Relaxed structures from a DFT study of the Σ19 (116)[1-10] symmetric tilt grain boundary in diamond-cubic Si

They can include metastable forms and reference structures, such as a clean host or a free molecule. Learned potentials proposed many of the starting structures, and made any amorphous part.

One form of the boundary (Si172), relaxed in r2SCAN:
172
Lattice="3.8497 0 0 0 23.7309 0 0 0 38.4319" pbc="T T T"
Si 2.618 2.763 0.086
Si 0.726 10.69 0.437
Si 0.73 16.598 0.468
Si 2.656 6.493 0.816
Si 2.523 0.603 1.017
Si 0.694 14.382 1.31
Si 0.704 20.342 1.31
Si 2.662 10.378 1.731
Si 2.637 4.354 1.833
Si 0.575 0.288 2.348
Si 0.721 18.196 2.26
Si 2.76 8.161 2.459
Si 2.613 14.039 2.619
Si 0.711 4.049 3.179
Si 0.699 21.797 3.169
Si 2.657 11.851 3.563
Si 2.646 17.905 3.619
Si 0.855 7.862 3.733
Si 0.458 1.874 4.101
Si 2.557 15.673 4.29
Si 2.638 21.453 4.506
Si 0.875 5.78 4.775
Si 0.74 11.494 4.892
Si 2.331 1.547 5.454
Si 0.864 9.229 5.63
Si 0.618 15.36 5.556
Si 2.651 19.325 5.595
Si 2.83 5.991 6.13
Si 2.708 23.03 6.229
Si 0.712 13.216 6.488
Si 2.813 8.367 6.716
Si 0.733 19.004 7.024
Si 1.45 2.835 7.337
Si 0.502 16.643 7.521
Si 0.836 22.716 7.567
Si 3.292 4.229 7.655
Si 2.642 13.316 7.827
Si 2.377 15.667 8.545
Si 1.103 0.975 8.782
Si 2.982 9.097 8.938
Si 0.929 20.694 8.889
Si 2.951 11.474 9.297
Si 3.205 4.999 9.875
Si 3.038 1.016 10.094
Si 1.083 8.42 10.147
Si 2.923 20.8 10.374
Si 1.057 11.723 10.604
Si 1.256 6.135 10.654
Si 1.56 15.943 10.766
Si 3.086 3.056 11.183
Si 3.051 22.928 11.584
Si 1.282 13.754 11.666
Si 3.42 16.949 11.752
Si 1.096 9.832 12.043
Si 3.138 19.263 12.275
Si 1.167 3.279 12.464
Si 1.211 5.549 12.976
Si 3.204 13.635 12.968
Si 1.145 23.24 12.954
Si 3.043 9.777 13.412
Si 1.216 19.597 13.684
Si 3.288 15.78 13.79
Si 1.196 1.629 14.052
Si 3.132 5.945 14.27
Si 3.153 11.88 14.484
Si 1.223 21.727 14.736
Si 1.343 16.04 15.047
Si 3.092 8.131 15.153
Si 3.13 2.056 15.33
Si 1.219 18.26 15.669
Si 1.231 12.189 15.78
Si 3.135 4.335 16.053
Si 3.151 22.094 16.088
Si 1.174 8.403 16.513
Si 1.259 14.37 16.684
Si 3.141 18.548 16.991
Si 3.179 0.52 17.08
Si 1.21 4.644 17.403
Si 1.215 10.563 17.454
Si 3.175 14.685 17.977
Si 3.155 20.667 17.967
Si 1.192 6.831 18.318
Si 1.264 0.859 18.397
Si 3.124 16.931 18.716
Si 3.14 10.871 18.752
Si 1.224 3.081 19.19
Si 1.232 20.968 19.302
Si 3.12 7.132 19.684
Si 3.124 13.041 19.653
Si 1.193 17.238 20.032
Si 1.327 23.127 20.233
Si 3.145 3.389 20.526
Si 3.156 9.349 20.526
Si 1.188 13.352 20.946
Si 1.213 19.377 21.049
Si 3.129 5.535 21.476
Si 3.274 23.443 21.564
Si 1.09 15.57 21.675
Si 1.237 9.692 21.835
Si 3.151 1.934 22.385
Si 3.139 19.682 22.395
Si 1.204 5.826 22.835
Si 1.192 11.88 22.779
Si 2.994 15.868 22.949
Si 3.392 21.857 23.317
Si 1.293 8.058 23.506
Si 1.211 2.278 23.722
Si 2.975 17.951 23.991
Si 3.109 12.237 24.108
Si 1.518 22.184 24.669
Si 1.198 4.406 24.811
Si 3.232 8.371 24.772
Si 2.985 14.502 24.846
Si 1.02 17.74 25.346
Si 1.142 0.701 25.444
Si 3.138 10.515 25.704
Si 1.037 15.364 25.932
Si 3.117 4.727 26.24
Si 2.399 20.896 26.553
Si 3.348 7.088 26.737
Si 3.013 1.014 26.783
Si 0.557 19.502 26.871
Si 1.207 10.415 27.043
Si 1.473 8.063 27.761
Si 2.747 22.756 27.998
Si 2.921 3.037 28.105
Si 0.868 14.633 28.154
Si 0.899 12.257 28.513
Si 0.645 18.732 29.091
Si 0.812 22.715 29.31
Si 2.767 15.311 29.363
Si 0.926 2.931 29.59
Si 2.793 12.008 29.82
Si 2.594 17.596 29.87
Si 2.289 7.788 29.982
Si 0.764 20.675 30.399
Si 0.799 0.803 30.8
Si 2.568 9.977 30.882
Si 0.43 6.782 30.968
Si 2.754 13.899 31.259
Si 0.712 4.468 31.491
Si 2.683 20.452 31.68
Si 2.704 0.491 32.17
Si 0.645 10.095 32.184
Si 2.638 18.182 32.192
Si 0.806 13.954 32.628
Si 2.634 4.134 32.9
Si 0.562 7.951 33.006
Si 2.653 22.102 33.268
Si 0.718 17.786 33.486
Si 0.697 11.851 33.7
Si 2.627 2.004 33.952
Si 2.507 7.69 34.263
Si 0.757 15.6 34.369
Si 0.719 21.675 34.546
Si 2.631 5.471 34.885
Si 2.619 11.542 34.996
Si 0.699 1.637 35.304
Si 0.715 19.395 35.269
Si 2.675 15.328 35.729
Si 2.59 9.361 35.9
Si 0.709 5.183 36.207
Si 0.67 23.211 36.296
Si 2.64 19.087 36.619
Si 2.635 13.168 36.67
Si 0.695 3.064 37.183
Si 0.675 9.046 37.193
Si 2.658 16.9 37.534
Si 2.585 22.872 37.613
Si 0.726 6.8 37.932
Si 0.71 12.86 37.968
Si 2.626 20.65 38.406

One form of the boundary (Si176), relaxed in r2SCAN:
176
Lattice="3.8497 0 0 0 23.7309 0 0 0 39.2887" pbc="T T T"
Si 0.761 20.678 0.488
Si 2.605 4.726 0.6
Si 0.71 14.703 0.663
Si 2.566 10.751 1.044
Si 0.756 0.726 1.112
Si 0.777 18.464 1.379
Si 2.597 8.528 1.728
Si 0.673 4.402 1.915
Si 2.632 14.399 2.012
Si 0.816 22.331 2.141
Si 2.707 18.144 2.71
Si 0.731 2.24 2.873
Si 2.517 12.211 2.914
Si 0.673 8.245 3.056
Si 2.759 22.017 3.456
Si 0.595 5.999 3.631
Si 2.674 15.998 3.765
Si 2.663 1.877 4.173
Si 0.566 11.893 4.265
Si 2.822 19.842 4.315
Si 2.504 5.678 4.884
Si 0.657 9.633 5.044
Si 0.75 15.704 5.139
Si 2.788 23.512 5.262
Si 0.918 19.596 5.617
Si 2.627 3.543 5.763
Si 0.495 13.481 6.062
Si 2.59 9.24 6.41
Si 0.889 23.295 6.632
Si 0.94 17.512 6.695
Si 2.388 6.882 6.888
Si 0.709 3.518 7.081
Si 2.368 13.119 7.438
Si 0.941 21.027 7.491
Si 0.417 5.825 7.824
Si 2.899 17.751 8.061
Si 0.947 1.395 8.182
Si 2.742 10.815 8.276
Si 2.886 20.172 8.613
Si 1.52 14.541 9.307
Si 2.915 1.351 9.519
Si 3.349 15.977 9.614
Si 0.899 10.667 9.706
Si 3.378 5.722 9.994
Si 3.132 3.412 10.689
Si 1.158 12.745 10.847
Si 3.021 20.943 10.849
Si 1.404 6.72 10.965
Si 3.009 23.334 11.152
Si 1.138 9.018 11.508
Si 3.246 16.85 11.833
Si 1.213 3.417 12.002
Si 1.118 20.279 12.078
Si 3.096 12.926 12.188
Si 1.101 23.55 12.499
Si 1.296 18.007 12.598
Si 1.31 5.502 12.943
Si 3.08 9.269 12.916
Si 3.133 14.986 13.24
Si 1.193 1.81 13.63
Si 3.153 11.378 13.948
Si 1.129 21.72 13.963
Si 3.218 5.699 14.21
Si 1.213 15.252 14.539
Si 3.119 1.984 14.921
Si 3.105 7.894 14.881
Si 1.247 17.541 14.966
Si 1.23 11.659 15.3
Si 3.068 21.835 15.344
Si 3.145 4.103 15.902
Si 1.183 8.133 16.212
Si 1.249 13.774 16.295
Si 3.165 17.987 16.274
Si 3.098 0.237 16.461
Si 3.121 20.217 17.09
Si 1.212 4.388 17.189
Si 1.225 10.233 17.168
Si 3.178 14.179 17.567
Si 1.175 0.564 17.783
Si 1.181 6.586 17.999
Si 3.172 16.462 18.17
Si 1.201 20.527 18.438
Si 3.152 10.539 18.486
Si 1.172 2.72 18.815
Si 3.105 6.887 19.323
Si 3.199 12.688 19.384
Si 1.175 22.673 19.449
Si 1.245 16.761 19.521
Si 3.089 3.053 20.132
Si 1.245 19.005 20.245
Si 3.14 9.028 20.308
Si 1.283 12.98 20.689
Si 3.094 23.005 20.757
Si 3.073 5.267 21.023
Si 1.252 15.203 21.372
Si 3.177 19.329 21.559
Si 1.218 9.332 21.657
Si 3.033 1.4 21.785
Si 1.142 5.587 22.354
Si 3.118 21.491 22.518
Si 1.333 11.52 22.558
Si 3.176 15.486 22.701
Si 1.091 1.714 23.1
Si 3.255 17.731 23.276
Si 1.176 7.733 23.41
Si 1.187 21.854 23.817
Si 3.283 11.837 23.91
Si 1.028 3.889 23.959
Si 1.345 18.052 24.528
Si 3.193 14.098 24.688
Si 3.1 8.027 24.784
Si 1.061 0.219 24.907
Si 2.932 4.135 25.261
Si 1.223 20.188 25.407
Si 3.355 10.25 25.707
Si 1.26 14.49 26.054
Si 2.961 0.435 26.276
Si 2.91 6.219 26.339
Si 1.461 16.849 26.533
Si 3.14 20.213 26.725
Si 2.908 2.704 27.135
Si 1.482 10.612 27.083
Si 3.433 17.906 27.469
Si 0.95 5.98 27.705
Si 2.903 22.336 27.826
Si 1.108 12.916 27.921
Si 0.964 3.559 28.257
Si 2.329 9.189 28.951
Si 0.935 22.38 29.163
Si 0.501 7.754 29.258
Si 2.951 13.064 29.35
Si 0.472 18.009 29.638
Si 0.717 20.319 30.333
Si 0.829 2.788 30.494
Si 2.691 10.986 30.491
Si 2.445 17.011 30.609
Si 0.84 0.397 30.796
Si 2.711 14.713 31.153
Si 0.604 6.881 31.477
Si 2.637 20.314 31.646
Si 2.731 3.452 31.723
Si 0.754 10.804 31.832
Si 2.749 0.181 32.143
Si 2.554 5.723 32.242
Si 0.77 14.462 32.56
Si 2.539 18.229 32.587
Si 0.716 8.745 32.885
Si 2.657 21.921 33.274
Si 2.721 2.011 33.608
Si 0.697 12.353 33.592
Si 0.631 18.032 33.854
Si 2.637 8.479 34.183
Si 0.745 15.837 34.525
Si 2.602 6.19 34.61
Si 0.731 21.746 34.566
Si 2.619 12.072 34.945
Si 0.782 1.896 34.988
Si 0.704 19.628 35.547
Si 0.684 5.744 35.918
Si 2.6 9.957 35.94
Si 2.666 15.598 35.856
Si 0.751 23.494 36.106
Si 0.728 3.514 36.735
Si 2.625 13.497 36.812
Si 2.638 19.343 36.833
Si 0.672 9.552 37.211
Si 2.675 23.167 37.427
Si 2.669 17.145 37.643
Si 0.677 7.269 37.815
Si 2.648 3.203 38.082
Si 0.698 13.192 38.131
Si 2.678 21.011 38.459
Si 0.651 11.043 39.029
Si 0.745 16.844 38.967
Si 2.675 1.058 39.094
Si 2.604 6.97 39.166

One form of the boundary (Si176), relaxed in r2SCAN:
176
Lattice="3.8497 0 0 0 23.7309 0 0 0 39.0225" pbc="T T T"
Si 2.744 7.015 0.007
Si 0.898 20.698 0.367
Si 0.838 14.787 0.596
Si 2.792 4.8 0.798
Si 2.707 10.786 1.096
Si 0.899 0.765 1.152
Si 0.884 18.51 1.297
Si 2.75 8.559 1.846
Si 2.757 14.489 1.931
Si 0.873 4.495 2.134
Si 0.928 22.323 2.058
Si 2.807 18.187 2.626
Si 0.902 2.275 2.932
Si 2.643 12.334 2.869
Si 0.832 8.267 3.189
Si 2.86 22.004 3.363
Si 2.759 16.058 3.69
Si 0.877 6.043 3.952
Si 2.832 1.915 4.215
Si 0.693 12.04 4.2
Si 2.893 19.847 4.261
Si 0.814 9.827 5.014
Si 0.826 15.749 5.053
Si 2.871 23.477 5.177
Si 2.809 5.724 5.287
Si 0.982 19.558 5.554
Si 2.858 3.469 5.964
Si 0.539 13.576 6.013
Si 2.75 9.521 6.372
Si 0.954 23.145 6.505
Si 0.993 17.491 6.638
Si 2.797 7.295 7.051
Si 2.393 13.261 7.402
Si 0.985 20.948 7.44
Si 0.95 3.302 7.455
Si 2.946 17.733 7.995
Si 0.973 1.04 8.17
Si 2.753 11.003 8.248
Si 2.919 20.11 8.564
Si 2.893 4.289 8.744
Si 2.896 6.549 9.257
Si 1.512 14.622 9.281
Si 2.905 0.831 9.471
Si 0.875 10.802 9.636
Si 3.349 16.025 9.605
Si 2.917 2.881 10.552
Si 0.977 6.967 10.568
Si 1.123 12.835 10.804
Si 2.971 20.709 10.852
Si 2.958 23.027 11.186
Si 0.962 9.158 11.408
Si 0.996 3.29 11.768
Si 3.198 16.818 11.842
Si 3.045 12.95 12.137
Si 1.058 20.138 12.092
Si 0.999 5.5 12.451
Si 1.034 23.408 12.475
Si 1.246 17.918 12.649
Si 2.907 9.333 12.803
Si 3.047 14.963 13.238
Si 1.021 1.744 13.482
Si 2.929 5.68 13.789
Si 3.018 11.4 13.881
Si 1.039 21.604 13.964
Si 1.121 15.212 14.531
Si 2.939 7.832 14.652
Si 2.948 1.913 14.768
Si 1.154 17.482 14.998
Si 1.095 11.657 15.221
Si 2.966 21.732 15.335
Si 2.948 4.106 15.567
Si 1.023 8.071 15.999
Si 2.955 0.18 16.344
Si 1.122 13.736 16.271
Si 3.063 17.932 16.291
Si 1.025 4.366 16.88
Si 1.081 10.165 17.015
Si 2.99 20.146 17.12
Si 3.049 14.15 17.528
Si 1.03 0.505 17.657
Si 1.039 6.525 17.774
Si 3.038 16.417 18.173
Si 3.01 10.492 18.338
Si 1.059 20.451 18.469
Si 1.027 2.711 18.553
Si 2.968 6.822 19.096
Si 3.058 12.634 19.302
Si 1.031 22.638 19.363
Si 1.105 16.716 19.519
Si 2.952 3.033 19.878
Si 3.011 8.944 20.107
Si 1.058 18.931 20.309
Si 1.142 12.945 20.608
Si 2.95 22.966 20.664
Si 2.965 5.221 20.808
Si 1.093 9.242 21.442
Si 1.099 15.171 21.357
Si 2.922 1.408 21.569
Si 2.977 19.236 21.646
Si 1.043 5.544 22.137
Si 1.207 11.397 22.381
Si 2.948 21.456 22.443
Si 3.018 15.464 22.7
Si 0.989 1.727 22.874
Si 1.09 7.673 23.202
Si 2.972 17.688 23.463
Si 3.156 11.691 23.712
Si 1.017 21.816 23.727
Si 0.957 3.884 23.772
Si 3.036 13.904 24.526
Si 3.023 7.982 24.564
Si 0.979 0.254 24.688
Si 1.041 18.007 24.798
Si 2.868 4.173 25.066
Si 3.311 10.154 25.525
Si 0.992 20.262 25.476
Si 1.1 14.21 25.884
Si 2.895 0.586 26.017
Si 2.856 6.24 26.149
Si 1.053 16.436 26.562
Si 1.456 10.47 26.913
Si 2.864 2.783 26.951
Si 2.899 20.429 26.966
Si 0.903 5.998 27.507
Si 2.876 22.691 27.681
Si 1.097 12.728 27.759
Si 0.93 3.621 28.076
Si 0.957 19.442 28.255
Si 2.337 9.108 28.792
Si 0.953 17.182 28.768
Si 0.945 22.9 28.982
Si 0.5 7.706 29.116
Si 2.975 12.928 29.147
Si 2.873 16.764 30.079
Si 0.932 20.85 30.063
Si 2.727 10.896 30.315
Si 0.878 3.022 30.363
Si 0.891 0.704 30.697
Si 2.888 14.573 30.92
Si 2.854 20.44 31.279
Si 0.651 6.913 31.354
Si 2.792 3.593 31.603
Si 0.804 10.78 31.648
Si 2.815 0.323 31.986
Si 2.85 18.231 31.963
Si 2.604 5.813 32.16
Si 0.942 14.398 32.314
Si 0.803 8.767 32.749
Si 2.828 21.987 32.993
Si 0.92 18.051 33.301
Si 0.831 12.331 33.392
Si 2.81 2.126 33.475
Si 2.729 8.519 34.043
Si 0.911 15.899 34.163
Si 0.902 21.818 34.279
Si 2.696 6.249 34.509
Si 2.754 12.074 34.732
Si 0.884 1.999 34.847
Si 0.902 19.625 35.079
Si 2.826 15.659 35.51
Si 0.786 5.799 35.802
Si 2.728 9.995 35.783
Si 0.895 23.551 35.855
Si 2.824 19.365 36.391
Si 2.769 13.565 36.526
Si 0.86 3.585 36.631
Si 0.801 9.581 37.039
Si 2.819 23.226 37.168
Si 2.811 17.206 37.285
Si 0.811 7.314 37.684
Si 0.84 13.239 37.849
Si 2.791 3.28 37.981
Si 2.823 21.02 38.065
Si 0.881 16.909 38.608
Si 0.791 11.097 38.814
Si 2.819 1.093 38.875

One form of the boundary (Si176), relaxed in r2SCAN:
176
Lattice="3.8497 0 0 0 23.7309 0 0 0 39.5195" pbc="T T T"
Si 0 1.074 0.167
Si 0 7.026 0.208
Si 1.925 20.727 0.56
Si 1.925 14.869 0.755
Si 0 4.84 1.107
Si 0 10.791 1.148
Si 1.925 0.772 1.488
Si 1.925 18.571 1.534
Si 0 8.588 1.963
Si 0 14.561 2.098
Si 1.925 22.308 2.315
Si 1.925 4.519 2.424
Si 0 12.352 2.932
Si 0 18.245 2.856
Si 1.925 2.316 3.281
Si 1.925 8.273 3.265
Si 0 22.01 3.634
Si 0 16.116 3.895
Si 1.925 6.102 4.163
Si 1.925 12.045 4.264
Si 0 19.855 4.546
Si 0 1.998 4.612
Si 1.925 9.807 5.037
Si 1.925 15.822 5.262
Si 0 23.516 5.442
Si 0 5.769 5.464
Si 1.925 19.554 5.847
Si 1.925 13.594 6.074
Si 0 3.606 6.34
Si 0 9.416 6.322
Si 1.925 23.186 6.777
Si 1.925 17.491 6.978
Si 0 7.27 7.269
Si 0 13.192 7.371
Si 1.925 3.326 7.669
Si 1.925 21.011 7.673
Si 0 10.928 8.07
Si 1.925 1.129 8.364
Si 0 17.755 8.353
Si 1.925 6.994 8.605
Si 0 20.099 9.063
Si 1.925 10.686 9.413
Si 1.925 4.805 9.518
Si 0 13.976 9.6
Si 0 16.286 10.226
Si 1.925 8.523 10.43
Si 1.925 12.833 10.431
Si 1.925 0.968 10.644
Si 1.925 20.389 10.644
Si 0 4.421 10.848
Si 0 2.11 11.474
Si 1.925 16.671 11.556
Si 1.925 22.552 11.661
Si 0 8.234 12.011
Si 1.925 18.859 12.47
Si 0 5.889 12.722
Si 1.925 12.995 12.711
Si 0 22.793 13.005
Si 1.925 9.145 13.401
Si 1.925 15.192 13.405
Si 0 1.327 13.703
Si 0 19.136 13.806
Si 1.925 5.626 14.096
Si 1.925 11.321 14.297
Si 0 15.472 14.735
Si 0 21.282 14.752
Si 1.925 1.728 15.001
Si 1.925 7.689 15.228
Si 0 11.651 15.633
Si 0 17.635 15.61
Si 1.925 3.957 15.813
Si 1.925 21.673 16.037
Si 0 7.989 16.529
Si 0 13.863 16.463
Si 1.925 0.18 16.811
Si 1.925 17.968 16.912
Si 0 4.25 17.179
Si 0 10.145 17.44
Si 1.925 14.181 17.794
Si 1.925 20.139 17.81
Si 0 0.487 18.143
Si 0 6.38 18.218
Si 1.925 16.384 18.651
Si 1.925 10.442 18.759
Si 0 2.695 18.977
Si 0 20.453 19.112
Si 1.925 6.706 19.541
Si 1.925 12.638 19.587
Si 0 22.657 19.926
Si 0 16.705 19.967
Si 1.925 3.004 20.32
Si 1.925 8.861 20.515
Si 0 12.94 20.908
Si 0 18.891 20.867
Si 1.925 22.959 21.248
Si 1.925 5.16 21.293
Si 0 15.143 21.723
Si 0 9.17 21.858
Si 1.925 1.423 22.075
Si 1.925 19.212 22.184
Si 0 5.486 22.616
Si 0 11.378 22.691
Si 1.925 15.457 23.025
Si 1.925 21.415 23.04
Si 0 1.721 23.394
Si 0 7.615 23.655
Si 1.925 17.628 23.922
Si 1.925 11.686 24.024
Si 0 3.876 24.306
Si 0 21.733 24.372
Si 1.925 13.923 24.797
Si 1.925 7.908 25.022
Si 0 0.215 25.201
Si 0 17.962 25.224
Si 1.925 4.177 25.606
Si 1.925 10.137 25.833
Si 0 14.315 26.082
Si 0 20.125 26.1
Si 1.925 0.545 26.537
Si 1.925 6.24 26.738
Si 0 16.461 27.029
Si 0 10.539 27.131
Si 1.925 2.72 27.433
Si 1.925 20.405 27.429
Si 0 12.803 27.83
Si 0 5.976 28.113
Si 1.925 22.602 28.124
Si 1.925 16.737 28.365
Si 0 3.632 28.823
Si 1.925 13.045 29.173
Si 1.925 18.925 29.278
Si 0 9.755 29.36
Si 0 7.445 29.986
Si 1.925 10.898 30.191
Si 1.925 15.207 30.19
Si 1.925 3.342 30.404
Si 1.925 22.763 30.403
Si 0 19.31 30.608
Si 0 21.621 31.234
Si 1.925 7.06 31.316
Si 1.925 1.179 31.421
Si 0 15.497 31.771
Si 1.925 4.871 32.229
Si 1.925 10.736 32.471
Si 0 17.842 32.481
Si 0 0.937 32.764
Si 1.925 8.539 33.165
Si 1.925 14.586 33.161
Si 0 22.404 33.463
Si 0 4.595 33.566
Si 1.925 18.105 33.856
Si 1.925 12.41 34.057
Si 0 2.449 34.512
Si 0 8.259 34.494
Si 1.925 22.003 34.761
Si 1.925 16.042 34.988
Si 0 6.096 35.37
Si 0 12.08 35.393
Si 1.925 19.774 35.572
Si 1.925 2.058 35.797
Si 0 9.867 36.222
Si 0 15.742 36.288
Si 1.925 23.551 36.57
Si 1.925 5.763 36.672
Si 0 19.48 36.939
Si 0 13.586 37.2
Si 1.925 3.592 37.57
Si 1.925 9.55 37.554
Si 0 23.244 37.903
Si 0 17.351 37.978
Si 1.925 7.346 38.411
Si 1.925 13.289 38.519
Si 0 21.035 38.736
Si 0 3.278 38.871
Si 1.925 11.093 39.346
Si 1.925 17.025 39.301

The cleaved cell (Si172, net moment 2 μB), relaxed in r2SCAN with forces of up to 0.13 eV/Å left:
172
Lattice="3.8497 0 0 0 23.7309 0 0 0 51.4319" pbc="T T F"
Si 3.14 11.54 6.648
Si 3.144 9.347 7.085
Si 1.225 21.04 7.178
Si 1.227 23.302 7.308
Si 3.151 5.006 7.63
Si 3.152 0.757 7.786
Si 1.219 8.357 7.902
Si 1.215 11.734 8.022
Si 1.225 6.093 8.414
Si 1.214 16.073 8.54
Si 3.149 20.976 8.562
Si 3.157 2.919 8.723
Si 1.214 13.763 9.195
Si 3.139 17.022 9.498
Si 1.214 9.95 9.695
Si 3.151 23.027 9.7
Si 1.233 3.161 10.063
Si 3.143 19.287 10.23
Si 3.139 13.617 10.527
Si 1.224 5.43 10.693
Si 1.227 23.349 10.986
Si 3.138 9.805 11.077
Si 3.135 15.733 11.464
Si 1.218 19.602 11.595
Si 1.244 1.752 11.89
Si 3.148 5.897 11.981
Si 3.137 11.917 12.131
Si 1.21 16.008 12.735
Si 1.228 21.73 12.65
Si 3.137 8.126 12.811
Si 3.172 2.159 13.149
Si 1.212 12.208 13.443
Si 1.208 18.202 13.492
Si 3.152 4.404 13.858
Si 3.155 22.102 13.966
Si 1.21 8.4 14.188
Si 1.202 14.367 14.397
Si 3.131 18.513 14.8
Si 3.192 0.563 14.867
Si 1.207 10.571 15.12
Si 1.226 4.7 15.192
Si 3.125 14.68 15.697
Si 3.148 20.638 15.794
Si 1.214 6.886 16.058
Si 1.275 0.894 16.178
Si 3.131 10.873 16.434
Si 3.113 16.904 16.507
Si 1.23 3.115 16.964
Si 1.226 20.955 17.112
Si 3.137 7.171 17.422
Si 3.096 13.033 17.365
Si 1.183 17.222 17.814
Si 1.33 23.137 18.001
Si 3.154 9.384 18.245
Si 3.15 3.417 18.292
Si 1.163 13.343 18.664
Si 1.206 19.361 18.841
Si 3.135 5.568 19.219
Si 3.277 23.455 19.327
Si 1.078 15.548 19.436
Si 1.234 9.713 19.558
Si 3.151 1.951 20.144
Si 3.133 19.676 20.176
Si 1.181 11.89 20.51
Si 1.207 5.849 20.576
Si 2.984 15.851 20.705
Si 3.388 21.863 21.077
Si 1.291 8.08 21.236
Si 1.212 2.295 21.475
Si 3.099 12.24 21.84
Si 2.973 17.933 21.751
Si 1.512 22.2 22.422
Si 3.229 8.382 22.505
Si 1.198 4.426 22.554
Si 2.98 14.493 22.601
Si 1.019 17.727 23.099
Si 1.139 0.716 23.196
Si 3.133 10.519 23.435
Si 1.032 15.352 23.682
Si 3.115 4.741 23.982
Si 2.393 20.902 24.291
Si 3.011 1.026 24.533
Si 3.343 7.1 24.475
Si 0.549 19.508 24.599
Si 1.203 10.414 24.77
Si 1.468 8.069 25.502
Si 2.743 22.762 25.738
Si 2.917 3.053 25.851
Si 0.86 14.618 25.897
Si 0.889 12.243 26.245
Si 0.633 18.732 26.811
Si 0.807 22.72 27.048
Si 2.759 15.298 27.099
Si 0.923 2.948 27.336
Si 2.783 11.988 27.544
Si 2.582 17.591 27.575
Si 2.28 7.79 27.731
Si 0.762 20.671 28.125
Si 0.793 0.816 28.533
Si 2.561 9.974 28.63
Si 0.422 6.795 28.727
Si 2.747 13.869 28.98
Si 0.707 4.485 29.245
Si 2.682 20.45 29.403
Si 2.699 0.51 29.901
Si 0.638 10.094 29.928
Si 2.629 18.172 29.887
Si 0.8 13.911 30.339
Si 2.628 4.161 30.655
Si 0.552 7.963 30.771
Si 2.651 22.113 30.981
Si 0.708 17.76 31.165
Si 0.694 11.83 31.46
Si 2.621 2.027 31.685
Si 2.497 7.712 32.035
Si 0.748 15.565 32.044
Si 0.717 21.686 32.253
Si 2.622 5.498 32.653
Si 2.616 11.516 32.76
Si 0.703 19.384 32.924
Si 0.693 1.671 33.033
Si 2.666 15.277 33.387
Si 2.582 9.352 33.709
Si 0.699 5.222 33.978
Si 0.674 23.239 33.997
Si 2.627 19.064 34.253
Si 2.638 13.151 34.418
Si 0.69 3.099 34.921
Si 0.667 9.042 35.02
Si 2.645 16.857 35.142
Si 2.591 22.908 35.306
Si 0.716 12.843 35.724
Si 0.706 6.791 35.761
Si 2.602 20.656 36.001
Si 2.614 2.808 36.25
Si 0.717 16.538 36.478
Si 0.719 10.702 36.695
Si 2.544 0.655 37.148
Si 2.635 6.479 37.093
Si 0.676 20.339 37.304
Si 0.719 14.376 37.481
Si 2.654 10.404 38.01
Si 2.622 4.31 38.086
Si 0.69 18.161 38.172
Si 0.604 0.348 38.467
Si 2.72 8.18 38.723
Si 2.646 14.039 38.805
Si 0.656 21.837 39.117
Si 0.696 3.981 39.449
Si 2.613 17.829 39.465
Si 2.664 11.898 39.855
Si 0.809 7.907 40.006
Si 0.488 1.761 40.393
Si 2.621 15.713 40.418
Si 2.582 21.473 40.382
Si 0.858 5.783 40.982
Si 0.745 11.606 41.231
Si 2.587 19.32 41.256
Si 0.696 15.598 41.739
Si 2.363 1.298 41.772
Si 0.813 9.282 41.943
Si 2.808 5.981 42.337
Si 2.54 22.686 42.387
Si 0.661 19.29 42.614
Si 0.713 13.423 42.829
Si 2.751 8.331 42.923
Si 3.19 3.838 43.29
Si 0.624 21.653 43.304
Si 1.363 2.574 43.582
Si 0.69 17.08 43.601
Si 2.635 14.339 43.732
Si 2.618 16.361 44.784
